Relaxed point defects in ZrNbC2 (R-3m)

Each is one defect in a periodic cell, named by the atoms that it adds and removes. Nearby atoms may have rearranged, and its site needn't be the most stable one. Unless it was free, the lattice is the bulk crystal's, which may come from another functional.

One C vacancy (C29Nb15Zr15), relaxed in r2SCAN:
59
Lattice="-4.8603 8.4183 0 8.1005 -0.9354 -5.3127 -8.1005 -0.9354 -5.3127" pbc="T T T"
Zr -4.86 6.547 -10.593
C -1.612 -0.939 -9.216
C 1.612 -0.94 -9.214
C -0.004 1.841 -9.227
C -3.241 1.869 -9.23
C -4.862 4.686 -9.214
C -1.644 4.689 -9.226
Nb -3.229 -0.019 -7.968
Nb 3.228 -0.007 -7.976
Nb -0.001 0.13 -8.033
Nb -4.863 2.84 -7.958
Nb -1.643 2.792 -7.954
Nb -6.599 5.542 -8.022
Nb -3.121 5.552 -8.028
Nb 1.63 2.829 -7.947
C -4.86 0.934 -6.701
C -1.61 0.924 -6.701
C 1.615 0.923 -6.702
C 0.008 3.747 -6.698
C -6.476 3.759 -6.697
C -3.244 3.756 -6.698
C -8.087 6.543 -6.7
C -1.635 6.548 -6.705
Zr -4.866 -0.931 -5.337
Zr -1.673 -0.906 -5.251
Zr 1.672 -0.901 -5.257
Zr 4.866 -0.926 -5.339
Zr -6.477 1.863 -5.341
Zr -3.232 1.875 -5.323
Zr 0.004 1.86 -5.321
Zr 3.241 1.879 -5.312
Zr -8.102 4.678 -5.305
Zr -1.618 4.684 -5.311
Zr 1.626 4.666 -5.318
Zr 4.847 4.665 -5.323
Zr -4.858 4.618 -5.244
C -3.224 -0.008 -3.943
C 0 -0.001 -3.928
C 3.222 -0.008 -3.943
C -4.857 2.825 -3.939
C -1.618 2.805 -3.923
C 1.619 2.805 -3.919
C -6.477 5.616 -3.932
C -3.243 5.613 -3.93
C 0.023 5.623 -3.911
Nb 1.61 0.946 -2.655
Nb -1.598 0.952 -2.655
Nb -0.001 3.716 -2.653
Nb -4.865 6.548 -2.667
Nb -3.223 3.745 -2.644
Nb -8.071 6.543 -2.641
Nb -1.652 6.541 -2.64
C -3.241 1.871 -1.39
C -0.002 1.871 -1.387
C -4.863 4.676 -1.384
C -1.628 4.676 -1.384
C -6.48 7.482 -1.388
C -3.239 7.48 -1.386
Zr -1.633 2.805 -0.02
